Relaxed crystal structures

CuV2Se4 (Fd-3m), relaxed in r2SCAN+rVV10:
{"group": "Fd-3m", "origin": 2, "cell": {"a": 10.352}, "sites": [["Cu", "8a", 0.125, 0.125, 0.125], ["V", "16d", 0.5, 0.5, 0.5], ["Se", "32e", 0.2553, 0.2553, 0.2553]]}

CuCrVSe4 (Imma), relaxed in r2SCAN+rVV10:
{"group": "Imma", "cell": {"a": 7.145, "b": 7.389, "c": 10.465}, "sites": [["Cr", "4a", 0, 0, 0], ["V", "4d", 0.25, 0.25, 0.75], ["Cu", "4e", 0, 0.25, 0.3726], ["Se", "8h", 0, 0.9911, 0.2414], ["Se", "8i", 0.2388, 0.25, 0.9917]]}

AgCrVSe4 (Imma), relaxed in r2SCAN+rVV10:
{"group": "Imma", "cell": {"a": 7.284, "b": 7.584, "c": 10.872}, "sites": [["Cr", "4a", 0, 0, 0], ["V", "4d", 0.25, 0.25, 0.75], ["Ag", "4e", 0, 0.25, 0.3709], ["Se", "8h", 0, 0.9801, 0.2333], ["Se", "8i", 0.2285, 0.25, 0.9836]]}

LiCrVSe4 (Imma), relaxed in r2SCAN+rVV10:
{"group": "Imma", "cell": {"a": 7.126, "b": 7.533, "c": 10.664}, "sites": [["Cr", "4a", 0, 0, 0], ["V", "4d", 0.25, 0.25, 0.75], ["Li", "4e", 0, 0.25, 0.3695], ["Se", "8h", 0, 0.9865, 0.2377], ["Se", "8i", 0.237, 0.25, 0.987]]}

AgCdCr2V2Se8 (Imm2), relaxed in r2SCAN+rVV10:
{"group": "Imm2", "cell": {"a": 7.407, "b": 7.66, "c": 10.798}, "sites": [["Ag", "2a", 0, 0, 0.373], ["Cd", "2b", 0, 0.5, 0.6309], ["Cr", "4d", 0, 0.2473, -0.01], ["V", "4c", 0.2736, 0, 0.7397], ["Se", "4d", 0, 0.2618, 0.2267], ["Se", "4d", 0, 0.2139, 0.7554], ["Se", "4c", 0.2297, 0, 0.9763], ["Se", "4c", 0.2798, 0, 0.5059]]}

AgCrVSe4 (P4122), relaxed in r2SCAN+rVV10:
{"group": "P4_122", "cell": {"a": 7.593, "c": 10.396}, "sites": [["Cr", "4a", 0, 0.2565, 0], ["V", "4b", 0.5, 0.2744, 0], ["Ag", "4c", 0.2337, 0.2337, 0.375], ["Se", "8d", 0.9586, 0.2539, 0.2403], ["Se", "8d", 0.5163, 0.2459, 0.2424]]}

Ag4Cr5V3Se16 (P2/m), relaxed in r2SCAN+rVV10:
{"group": "P2/m", "cell": {"a": 7.397, "b": 7.575, "c": 10.728, "beta": 89.42}, "sites": [["V", "1a", 0, 0, 0], ["V", "1d", 0.5, 0, 0], ["V", "1h", 0.5, 0.5, 0.5], ["Cr", "1f", 0, 0.5, 0.5], ["Cr", "4o", 0.7468, 0.7502, 0.2523], ["Ag", "2m", 0.7559, 0, 0.6216], ["Ag", "2n", 0.7524, 0.5, 0.8765], ["Se", "4o", 0.7494, 0.7251, 0.4876], ["Se", "4o", 0.7498, 0.7716, 0.0157], ["Se", "2m", 0.9725, 0, 0.2366], ["Se", "2m", 0.5215, 0, 0.2372], ["Se", "2n", 0.9721, 0.5, 0.2656], ["Se", "2n", 0.52, 0.5, 0.2655]]}

AgMnVSe4 (Imma), relaxed in r2SCAN+rVV10:
{"group": "Imma", "cell": {"a": 7.228, "b": 7.651, "c": 10.949}, "sites": [["Mn", "4a", 0, 0, 0], ["V", "4d", 0.25, 0.25, 0.75], ["Ag", "4e", 0, 0.25, 0.3673], ["Se", "8h", 0, 0.9797, 0.2325], ["Se", "8i", 0.2289, 0.25, 0.9841]]}

AgMnVSe4 (Imma), relaxed in r2SCAN+U:
{"group": "Imma", "cell": {"a": 7.368, "b": 7.734, "c": 11.07}, "sites": [["Mn", "4a", 0, 0, 0], ["V", "4d", 0.25, 0.25, 0.75], ["Ag", "4e", 0, 0.25, 0.3691], ["Se", "8h", 0, 0.9773, 0.235], ["Se", "8i", 0.2299, 0.25, 0.984]]}

CuMnVSe4 (Imma), relaxed in r2SCAN+rVV10:
{"group": "Imma", "cell": {"a": 7.129, "b": 7.429, "c": 10.52}, "sites": [["Mn", "4a", 0, 0, 0], ["V", "4d", 0.25, 0.25, 0.75], ["Cu", "4e", 0, 0.25, 0.3705], ["Se", "8h", 0, 0.99, 0.2416], ["Se", "8i", 0.2395, 0.25, 0.9923]]}

CuFeVSe4 (Imma), relaxed in r2SCAN+rVV10:
{"group": "Imma", "cell": {"a": 7.085, "b": 7.381, "c": 10.371}, "sites": [["Fe", "4a", 0, 0, 0], ["V", "4d", 0.25, 0.25, 0.75], ["Cu", "4e", 0, 0.25, 0.3724], ["Se", "8h", 0, 0.9911, 0.2403], ["Se", "8i", 0.2337, 0.25, 0.9945]]}

CuMnVSe4 (P4122), relaxed in r2SCAN+rVV10:
{"group": "P4_122", "cell": {"a": 7.384, "c": 10.186}, "sites": [["Mn", "4a", 0, 0.2572, 0], ["V", "4b", 0.5, 0.2762, 0], ["Cu", "4c", 0.2337, 0.2337, 0.375], ["Se", "8d", 0.9725, 0.2524, 0.2431], ["Se", "8d", 0.5032, 0.2443, 0.2487]]}

CuMnVSe4 (I222), relaxed in r2SCAN+rVV10:
{"group": "I222", "cell": {"a": 5.482, "b": 5.94, "c": 10.482}, "sites": [["V", "2a", 0, 0, 0], ["Cu", "2b", 0.5, 0, 0], ["Mn", "2d", 0, 0.5, 0], ["Se", "8k", 0.2372, 0.2233, 0.1312]]}

CuMnVSe4 (Pm), relaxed in r2SCAN+rVV10:
{"group": "Pm", "cell": {"a": 6.482, "b": 3.557, "c": 6.1, "beta": 89.69}, "sites": [["Mn", "1a", 0, 0, 0], ["V", "1b", 0.5147, 0.5, -0.044], ["Cu", "1a", 0.3623, 0, 0.5777], ["Se", "1a", 0.3483, 0, 0.1976], ["Se", "1b", 0.8251, 0.5, 0.2142], ["Se", "1a", 0.6931, 0, 0.7243], ["Se", "1b", 0.1647, 0.5, 0.7439]]}
